Relaxed structures: Pm-3m TiRu(111) on Cm AlGa3N4(010) [wurtzite (11-20)]

7 cells of TiRu(111) on 2 of AlGa3N4(010), with [12-3] along [001]; the film is strained by +3.5% and −4.5% in the plane and +1.0% along its normal. The learned potential PET-MAD placed the film on the substrate, for up to three pairs of terminations. DFT then relaxed up to 6 Å on each side of the interface, with the rest of the substrate held and the rest of the film rigid, and the same atoms of each slab alone.

The strained slab of Pm-3m TiRu(111) alone (49 Ru and 49 Ti atoms), relaxed in r2SCAN+rVV10:
98
Lattice="-10.9508 0 0 -5.4764 -10.2742 0 0 0 25.6" pbc="T T F"
Ti -14.286 -8.986 7.23
Ti -10.375 -7.518 7.23
Ti -6.464 -6.051 7.23
Ti -2.552 -4.583 7.23
Ti -9.592 -3.115 7.23
Ti -5.681 -1.648 7.23
Ti -1.77 -0.179 7.23
Ru -9.563 -9.991 8.081
Ru -5.652 -8.523 8.08
Ru -12.692 -7.055 8.081
Ru -8.781 -5.588 8.08
Ru -4.87 -4.12 8.08
Ru -11.909 -2.652 8.08
Ru -7.998 -1.184 8.08
Ti -11.91 -9.507 8.806
Ti -7.999 -8.04 8.806
Ti -4.088 -6.572 8.806
Ti -11.127 -5.104 8.806
Ti -7.216 -3.636 8.806
Ti -3.305 -2.168 8.806
Ti -10.345 -0.701 8.806
Ru -14.249 -9.02 9.752
Ru -10.338 -7.552 9.752
Ru -6.427 -6.084 9.752
Ru -2.515 -4.617 9.752
Ru -9.555 -3.149 9.752
Ru -5.644 -1.681 9.752
Ru -1.733 -0.213 9.752
Ti -9.553 -10.005 10.641
Ti -5.642 -8.537 10.641
Ti -12.682 -7.069 10.64
Ti -8.771 -5.602 10.641
Ti -4.859 -4.134 10.641
Ti -11.899 -2.666 10.641
Ti -7.988 -1.198 10.641
Ru -11.883 -9.531 11.54
Ru -7.972 -8.063 11.54
Ru -4.06 -6.596 11.54
Ru -11.1 -5.128 11.54
Ru -7.189 -3.66 11.54
Ru -3.278 -2.192 11.54
Ru -10.317 -0.725 11.54
Ti -14.215 -9.053 12.415
Ti -10.303 -7.585 12.415
Ti -6.392 -6.118 12.415
Ti -2.481 -4.65 12.415
Ti -9.521 -3.182 12.415
Ti -5.61 -1.714 12.415
Ti -1.699 -0.247 12.415
Ru -9.522 -10.032 13.308
Ru -5.61 -8.564 13.308
Ru -12.65 -7.096 13.308
Ru -8.739 -5.629 13.308
Ru -4.828 -4.161 13.308
Ru -11.867 -2.693 13.308
Ru -7.956 -1.225 13.308
Ti -11.841 -9.561 14.215
Ti -7.93 -8.094 14.215
Ti -4.019 -6.626 14.215
Ti -11.059 -5.158 14.215
Ti -7.148 -3.69 14.215
Ti -3.237 -2.223 14.215
Ti -10.276 -0.755 14.215
Ru -14.173 -9.082 15.079
Ru -10.262 -7.615 15.079
Ru -6.351 -6.147 15.079
Ru -13.39 -4.679 15.079
Ru -9.479 -3.212 15.079
Ru -5.568 -1.744 15.079
Ru -1.657 -0.276 15.079
Ti -9.454 -10.077 16.026
Ti -5.543 -8.609 16.026
Ti -12.582 -7.142 16.026
Ti -8.671 -5.674 16.026
Ti -4.76 -4.206 16.026
Ti -11.8 -2.738 16.026
Ti -7.889 -1.271 16.026
Ru -11.797 -9.591 16.803
Ru -7.886 -8.123 16.803
Ru -3.975 -6.655 16.803
Ru -11.015 -5.188 16.803
Ru -7.104 -3.72 16.803
Ru -3.192 -2.252 16.803
Ru -10.232 -0.784 16.803
Ti -14.118 -9.12 17.764
Ti -10.207 -7.652 17.764
Ti -6.296 -6.184 17.764
Ti -13.335 -4.717 17.764
Ti -9.424 -3.249 17.764
Ti -5.513 -1.781 17.764
Ti -1.602 -0.314 17.764
Ru -9.4 -10.114 18.381
Ru -5.489 -8.646 18.381
Ru -12.529 -7.178 18.381
Ru -8.618 -5.711 18.381
Ru -4.707 -4.243 18.381
Ru -11.746 -2.775 18.381
Ru -7.835 -1.308 18.381

The interface (24 Al, 72 Ga, 96 N, 49 Ru and 49 Ti atoms), relaxed in r2SCAN+rVV10:
290
Lattice="-10.9508 0 0 -5.4764 -10.2742 0 0 0 44.8" pbc="T T F"
N -15.55 -9.629 7.283
N -10.075 -9.629 7.283
N -10.048 -4.421 7.325
N -4.573 -4.421 7.325
N -8.239 -1.91 7.338
N -2.764 -1.91 7.338
N -13.671 -7.058 7.391
N -8.196 -7.058 7.391
Ga -9.869 -7.825 7.547
Ga -4.394 -7.825 7.547
Ga -8.414 -5.245 7.532
Ga -2.938 -5.245 7.532
Ga -8.394 -0.103 7.535
Ga -2.919 -0.103 7.535
Al -9.859 -2.663 7.566
Al -4.383 -2.663 7.566
Ga -10.977 -10.272 8.851
Ga -5.502 -10.272 8.851
N -12.781 -9.584 8.891
N -7.306 -9.584 8.891
Al -12.762 -7.685 8.883
Al -7.287 -7.685 8.883
N -10.992 -7.071 8.901
N -5.516 -7.071 8.901
Ga -10.965 -5.12 8.851
Ga -5.49 -5.12 8.851
N -12.778 -4.493 8.893
N -7.302 -4.493 8.893
Ga -7.282 -2.554 8.862
Ga -1.807 -2.554 8.862
N -10.915 -1.951 8.916
N -5.44 -1.951 8.916
Ga -13.69 -10.26 10.508
Ga -8.214 -10.26 10.508
N -15.528 -9.641 10.472
N -10.052 -9.641 10.472
Ga -10.033 -7.693 10.509
Ga -4.557 -7.693 10.509
N -13.644 -7.101 10.49
N -8.168 -7.101 10.49
Ga -8.221 -5.138 10.502
Ga -2.745 -5.138 10.502
N -10.043 -4.46 10.477
N -4.568 -4.46 10.477
Al -10.03 -2.558 10.508
Al -4.554 -2.558 10.508
N -8.238 -1.939 10.484
N -2.763 -1.939 10.484
N -12.769 -9.585 12.065
N -7.293 -9.585 12.065
Al -12.774 -7.687 12.065
Al -7.298 -7.687 12.065
N -10.986 -7.069 12.065
N -5.511 -7.069 12.065
Ga -10.942 -5.117 12.065
Ga -5.466 -5.117 12.065
N -12.775 -4.5 12.065
N -7.3 -4.5 12.065
Ga -7.299 -2.556 12.065
Ga -1.824 -2.556 12.065
N -10.91 -1.962 12.065
N -5.435 -1.962 12.065
Ga -5.476 -0.001 12.065
Ga 0 -0.001 12.065
Ga -13.68 -10.254 13.646
Ga -8.204 -10.254 13.646
N -15.513 -9.637 13.646
N -10.038 -9.637 13.646
Ga -10.037 -7.693 13.646
Ga -4.562 -7.693 13.646
N -13.648 -7.099 13.646
N -8.173 -7.099 13.646
Ga -8.214 -5.138 13.646
Ga -2.738 -5.138 13.646
N -10.03 -4.448 13.646
N -4.555 -4.448 13.646
Al -10.036 -2.55 13.646
Al -4.56 -2.55 13.646
N -8.248 -1.932 13.646
N -2.773 -1.932 13.646
N -12.769 -9.585 15.227
N -7.293 -9.585 15.227
Al -12.774 -7.687 15.227
Al -7.298 -7.687 15.227
N -10.986 -7.069 15.227
N -5.511 -7.069 15.227
Ga -10.942 -5.117 15.227
Ga -5.466 -5.117 15.227
N -12.775 -4.5 15.227
N -7.3 -4.5 15.227
Ga -7.299 -2.556 15.227
Ga -1.824 -2.556 15.227
N -10.91 -1.962 15.227
N -5.435 -1.962 15.227
Ga -5.476 -0.001 15.227
Ga 0 -0.001 15.227
Ga -13.68 -10.254 16.807
Ga -8.204 -10.254 16.807
N -15.513 -9.637 16.807
N -10.038 -9.637 16.807
Ga -10.037 -7.693 16.807
Ga -4.562 -7.693 16.807
N -13.648 -7.099 16.807
N -8.173 -7.099 16.807
Ga -8.214 -5.138 16.807
Ga -2.738 -5.138 16.807
N -10.03 -4.448 16.807
N -4.555 -4.448 16.807
Al -10.036 -2.55 16.807
Al -4.56 -2.55 16.807
N -8.248 -1.932 16.807
N -2.773 -1.932 16.807
N -12.769 -9.585 18.388
N -7.293 -9.585 18.388
Al -12.774 -7.687 18.388
Al -7.298 -7.687 18.388
N -10.986 -7.069 18.388
N -5.511 -7.069 18.388
Ga -10.942 -5.117 18.388
Ga -5.466 -5.117 18.388
N -12.775 -4.5 18.388
N -7.3 -4.5 18.388
Ga -7.299 -2.556 18.388
Ga -1.824 -2.556 18.388
N -10.91 -1.962 18.388
N -5.435 -1.962 18.388
Ga -5.476 -0.001 18.388
Ga 0 -0.001 18.388
N -8.179 -7.084 19.948
Ga -13.695 -5.153 19.949
N -10.022 -4.445 19.947
Al -4.557 -2.564 19.942
Ga -13.68 -10.257 19.977
Ga -8.21 -10.257 19.97
N -15.515 -9.639 19.964
N -10.036 -9.629 19.96
Ga -10.036 -7.69 19.969
Ga -4.558 -7.696 19.968
N -13.647 -7.111 19.97
Ga -8.205 -5.12 19.988
N -4.558 -4.464 19.977
Al -10.036 -2.546 19.977
N -8.246 -1.933 19.979
N -2.774 -1.931 19.954
Al -7.298 -7.691 21.495
N -5.511 -7.067 21.549
Ga -10.937 -5.119 21.508
N -12.77 -4.507 21.501
Ga -1.831 -2.569 21.53
N -5.44 -1.961 21.48
Ga -5.471 -0.011 21.532
Ga -0.016 0 21.539
N -12.762 -9.605 21.566
N -7.307 -9.591 21.562
Al -12.758 -7.708 21.552
N -10.975 -7.067 21.558
Ga -5.48 -5.119 21.574
N -7.293 -4.482 21.586
Ga -7.303 -2.538 21.58
N -10.934 -1.956 21.557
N -9.957 -4.422 23.022
Al -4.566 -2.577 23.044
N -15.521 -9.605 23.082
N -10.01 -9.604 23.095
Ga -4.528 -7.665 23.128
N -13.637 -7.117 23.11
N -8.173 -7.077 23.052
Ga -2.761 -5.181 23.05
N -2.781 -1.958 23.105
N -8.319 -1.902 23.138
Ga -13.683 -10.23 23.178
Ga -10.039 -7.665 23.165
Ga -8.153 -5.124 23.203
N -4.563 -4.458 23.153
Al -10.081 -2.524 23.161
Ga -2.723 -0.021 23.167
N -5.682 -1.883 24.323
Al -7.199 -7.777 24.45
N -12.703 -4.567 24.507
Ga -10.933 -10.239 24.629
Ga -10.874 -5.053 24.553
Ga -1.876 -2.695 24.707
Ga -16.289 -10.092 24.78
N -7.307 -9.608 24.768
N -12.806 -9.544 24.774
Al -12.827 -7.622 24.801
N -5.403 -7.05 24.764
N -11.004 -7.012 24.761
Ga -7.53 -2.493 24.788
N -10.875 -2.012 24.845
N -7.35 -4.564 24.906
Ga -5.175 -4.933 24.981
Ru -14.363 -9.448 26.294
Ru -10.315 -8.23 26.322
Ru -13.654 -5.16 26.252
Ru -9.671 -3.698 26.26
Ru -5.492 -2.011 26.287
Ru -1.82 -0.872 26.343
Ru -6.8 -6.523 26.392
Ti -4.327 -7.181 26.567
Ti -10.4 -1.358 26.835
Ti -8.052 -8.726 26.885
Ti -7.273 -4.149 26.894
Ti -11.992 -10.016 26.97
Ti -11.193 -5.803 26.969
Ti -3.38 -2.762 27.124
Ru -5.767 -9.058 27.935
Ru -12.806 -7.597 27.913
Ru -4.974 -4.685 27.925
Ru -8.037 -1.726 27.878
Ru -8.907 -6.092 28.001
Ru -11.986 -3.243 27.96
Ru -4.152 -0.281 28.028
Ti -14.374 -9.551 28.716
Ti -13.587 -5.224 28.731
Ti -9.652 -3.7 28.716
Ti -10.426 -8.107 28.763
Ti -6.51 -6.646 28.768
Ti -5.768 -2.231 28.842
Ti -1.807 -0.757 28.78
Ru -12.034 -10.037 29.689
Ru -8.103 -8.565 29.704
Ru -4.192 -7.119 29.667
Ru -11.264 -5.65 29.693
Ru -7.329 -4.163 29.699
Ru -3.412 -2.733 29.722
Ru -10.435 -1.241 29.66
Ti -5.766 -9.06 30.527
Ti -12.818 -7.598 30.534
Ti -8.908 -6.128 30.527
Ti -4.991 -4.674 30.538
Ti -12.019 -3.214 30.52
Ti -8.138 -1.714 30.529
Ti -4.199 -0.246 30.533
Ru -14.395 -9.542 31.443
Ru -10.484 -8.074 31.443
Ru -6.572 -6.606 31.443
Ru -13.612 -5.138 31.443
Ru -9.701 -3.671 31.443
Ru -5.79 -2.203 31.443
Ru -1.879 -0.735 31.443
Ti -12.048 -10.031 32.336
Ti -8.137 -8.563 32.336
Ti -4.226 -7.095 32.336
Ti -11.266 -5.628 32.336
Ti -7.354 -4.16 32.336
Ti -3.443 -2.692 32.336
Ti -10.483 -1.224 32.336
Ru -5.819 -9.033 33.222
Ru -12.858 -7.565 33.222
Ru -8.947 -6.097 33.222
Ru -5.036 -4.63 33.222
Ru -12.076 -3.162 33.222
Ru -8.165 -1.694 33.222
Ru -4.254 -0.226 33.222
Ti -14.438 -9.512 34.142
Ti -10.526 -8.044 34.142
Ti -6.615 -6.576 34.142
Ti -13.655 -5.108 34.142
Ti -9.744 -3.641 34.142
Ti -5.833 -2.173 34.142
Ti -1.922 -0.705 34.142
Ru -12.106 -9.991 35.001
Ru -8.195 -8.523 35.001
Ru -4.284 -7.056 35.001
Ru -11.324 -5.588 35.001
Ru -7.413 -4.12 35.001
Ru -3.501 -2.652 35.001
Ru -10.541 -1.185 35.001
Ti -5.863 -9.001 35.97
Ti -12.902 -7.534 35.97
Ti -8.991 -6.066 35.97
Ti -5.08 -4.598 35.97
Ti -12.12 -3.13 35.97
Ti -8.209 -1.663 35.97
Ti -4.298 -0.195 35.97
Ru -14.475 -9.487 36.669
Ru -10.564 -8.02 36.669
Ru -6.653 -6.552 36.669
Ru -2.742 -5.084 36.669
Ru -9.782 -3.616 36.669
Ru -5.871 -2.149 36.669
Ru -1.959 -0.681 36.669
Ti -12.193 -9.936 37.536
Ti -8.282 -8.468 37.536
Ti -4.371 -7 37.536
Ti -11.41 -5.532 37.536
Ti -7.499 -4.065 37.536
Ti -3.588 -2.597 37.536
Ti -10.628 -1.129 37.536

The strained slab of Pm-3m TiRu(111) alone (49 Ru and 49 Ti atoms), relaxed in r2SCAN+rVV10:
98
Lattice="-10.9508 0 0 -5.4764 -10.2742 0 0 0 25.6" pbc="T T F"
Ru -14.375 -9.595 7.201
Ru -10.464 -8.127 7.201
Ru -6.553 -6.66 7.201
Ru -13.592 -5.192 7.201
Ru -9.681 -3.724 7.201
Ru -5.77 -2.256 7.201
Ru -1.859 -0.789 7.201
Ti -12.026 -10.082 7.883
Ti -8.115 -8.614 7.883
Ti -4.204 -7.146 7.883
Ti -11.244 -5.679 7.883
Ti -7.333 -4.211 7.883
Ti -3.422 -2.743 7.883
Ti -10.461 -1.276 7.883
Ru -5.787 -9.09 8.767
Ru -12.827 -7.622 8.767
Ru -8.916 -6.154 8.767
Ru -5.005 -4.686 8.767
Ru -12.045 -3.219 8.767
Ru -8.133 -1.751 8.767
Ru -4.222 -0.283 8.767
Ti -14.4 -9.575 9.59
Ti -10.489 -8.107 9.59
Ti -6.578 -6.64 9.59
Ti -13.617 -5.172 9.59
Ti -9.706 -3.704 9.59
Ti -5.795 -2.236 9.59
Ti -1.884 -0.769 9.59
Ru -12.063 -10.056 10.516
Ru -8.152 -8.588 10.516
Ru -4.241 -7.12 10.516
Ru -11.281 -5.653 10.516
Ru -7.37 -4.185 10.516
Ru -3.459 -2.717 10.516
Ru -10.498 -1.249 10.516
Ti -5.816 -9.067 11.398
Ti -12.856 -7.6 11.398
Ti -8.945 -6.132 11.398
Ti -5.034 -4.664 11.398
Ti -12.073 -3.197 11.398
Ti -8.162 -1.729 11.398
Ti -4.251 -0.261 11.398
Ru -14.435 -9.542 12.288
Ru -10.524 -8.074 12.288
Ru -6.613 -6.606 12.288
Ru -13.653 -5.139 12.288
Ru -9.742 -3.671 12.288
Ru -5.831 -2.203 12.288
Ru -1.919 -0.735 12.288
Ti -12.089 -10.031 13.181
Ti -8.178 -8.563 13.181
Ti -4.267 -7.096 13.181
Ti -11.306 -5.628 13.181
Ti -7.395 -4.16 13.181
Ti -3.484 -2.692 13.181
Ti -10.524 -1.225 13.181
Ru -5.86 -9.033 14.067
Ru -12.899 -7.565 14.067
Ru -8.988 -6.098 14.067
Ru -5.077 -4.63 14.067
Ru -12.117 -3.162 14.067
Ru -8.206 -1.694 14.067
Ru -4.294 -0.227 14.067
Ti -14.478 -9.512 14.987
Ti -10.567 -8.044 14.987
Ti -6.656 -6.576 14.987
Ti -2.745 -5.109 14.987
Ti -9.785 -3.641 14.987
Ti -5.873 -2.173 14.987
Ti -1.962 -0.705 14.987
Ru -12.147 -9.991 15.846
Ru -8.236 -8.524 15.846
Ru -4.325 -7.056 15.846
Ru -11.364 -5.588 15.846
Ru -7.453 -4.12 15.846
Ru -3.542 -2.653 15.846
Ru -10.582 -1.185 15.846
Ti -5.904 -9.002 16.815
Ti -12.943 -7.534 16.815
Ti -9.032 -6.066 16.815
Ti -5.121 -4.598 16.815
Ti -12.161 -3.131 16.815
Ti -8.249 -1.663 16.815
Ti -4.338 -0.195 16.815
Ru -14.516 -9.488 17.514
Ru -10.605 -8.02 17.514
Ru -6.694 -6.552 17.514
Ru -2.783 -5.084 17.514
Ru -9.822 -3.617 17.514
Ru -5.911 -2.149 17.514
Ru -2 -0.681 17.514
Ti -12.233 -9.936 18.381
Ti -8.322 -8.468 18.381
Ti -4.411 -7 18.381
Ti -11.451 -5.533 18.381
Ti -7.54 -4.065 18.381
Ti -3.629 -2.597 18.381
Ti -10.668 -1.129 18.381
